Relaxed surfaces of Nb4N3 (I4/mmm)

Miller indices refer to the conventional cell with roughly a = 4.4 Å, c = 8.6 Å. A slab's termination, or an adsorbate's site, needn't be the most stable one. Unless it was free, the lattice is the bulk crystal's, which may come from another functional.

A (100) slab (15 N and 20 Nb atoms), relaxed in PBEsol:
35
Lattice="4.3614 0 0 0 8.5826 0 0 0 23.5027" pbc="T T F"
N 0 0 7.224
N 2.181 2.184 7.238
N 2.181 6.399 7.238
Nb 2.181 0 7.434
Nb 2.181 4.291 7.539
Nb 0 2.066 7.553
Nb 0 6.517 7.553
Nb 0 0 9.541
Nb 2.181 2.112 9.538
Nb 2.181 6.47 9.538
N 0 2.15 9.598
Nb 0 4.291 9.597
N 2.181 4.291 9.576
N 0 6.433 9.598
N 0 0 11.751
Nb 2.181 0 11.751
N 2.181 2.149 11.751
Nb 0 2.164 11.751
Nb 2.181 4.291 11.751
Nb 0 6.419 11.751
N 2.181 6.434 11.751
N 0 2.15 13.905
Nb 0 4.291 13.906
N 2.181 4.291 13.927
N 0 6.433 13.905
Nb 0 0 13.961
Nb 2.181 2.112 13.965
Nb 2.181 6.47 13.965
Nb 0 2.066 15.95
Nb 0 6.517 15.95
Nb 2.181 4.291 15.964
Nb 2.181 0 16.069
N 0 0 16.279
N 2.181 2.184 16.265
N 2.181 6.399 16.265

A (001) slab (12 N and 16 Nb atoms), relaxed in PBEsol with the first 14 atoms held:
28
Lattice="4.3614 0 0 0 4.3614 0 0 0 29.8275" pbc="T T F"
Nb 0 0 11.737
N 2.181 0 11.709
N 0 2.181 11.709
Nb 2.181 2.181 11.681
Nb 2.181 0 13.855
Nb 0 2.181 13.855
N 2.181 2.181 13.855
Nb 0 0 15.973
N 2.181 0 16.001
N 0 2.181 16.001
Nb 2.181 2.181 16.029
N 0 0 18.146
Nb 2.181 0 18.146
Nb 0 2.181 18.146
N 2.181 0 7.267
N 0 2.181 7.267
Nb 0 0 7.549
Nb 2.181 2.181 7.545
Nb 2.181 0 9.538
Nb 0 2.181 9.538
N 0 0 9.612
Nb 0 0 20.346
N 2.181 0 20.288
N 0 2.181 20.288
Nb 2.181 2.181 20.359
Nb 2.181 0 22.318
Nb 0 2.181 22.318
N 2.181 2.181 22.601

A (110) slab (24 N and 32 Nb atoms), relaxed in PBEsol:
56
Lattice="6.1679 0 0 0 8.5826 0 0 0 27.1158" pbc="T T F"
N 0 0 7.474
Nb 0 2.019 7.721
Nb 0 6.563 7.721
N 1.639 2.167 8.842
N 4.529 2.167 8.842
N 1.639 6.415 8.842
N 4.529 6.415 8.842
Nb 1.575 0 8.995
Nb 4.593 0 8.995
Nb 1.503 4.291 9.055
Nb 4.665 4.291 9.055
Nb 3.084 2.182 10.378
Nb 3.084 6.401 10.378
N 3.084 0 10.525
Nb 0 2.127 10.485
N 0 4.291 10.474
Nb 0 6.456 10.485
Nb 1.563 0 12.041
Nb 4.605 0 12.041
N 1.579 2.145 12.008
N 4.589 2.145 12.008
Nb 1.552 4.291 12.015
Nb 4.616 4.291 12.015
N 1.579 6.438 12.008
N 4.589 6.438 12.008
Nb 0 2.138 13.522
N 3.084 4.291 13.548
Nb 0 6.444 13.522
N 0 0 13.567
Nb 3.084 2.153 13.594
Nb 3.084 6.429 13.594
Nb 1.532 0 15.101
Nb 4.636 0 15.101
N 1.505 2.146 15.108
N 4.663 2.146 15.108
Nb 1.521 4.291 15.075
Nb 4.647 4.291 15.075
N 1.505 6.436 15.108
N 4.663 6.436 15.108
N 3.084 0 16.641
Nb 3.084 2.164 16.631
N 0 4.291 16.591
Nb 3.084 6.418 16.631
Nb 0 2.109 16.738
Nb 0 6.473 16.738
Nb 1.581 0 18.061
Nb 4.587 0 18.061
Nb 1.509 4.291 18.121
Nb 4.659 4.291 18.121
N 1.445 2.124 18.274
N 4.723 2.124 18.274
N 1.445 6.459 18.274
N 4.723 6.459 18.274
Nb 3.084 2.272 19.395
Nb 3.084 6.31 19.395
N 3.084 4.291 19.642
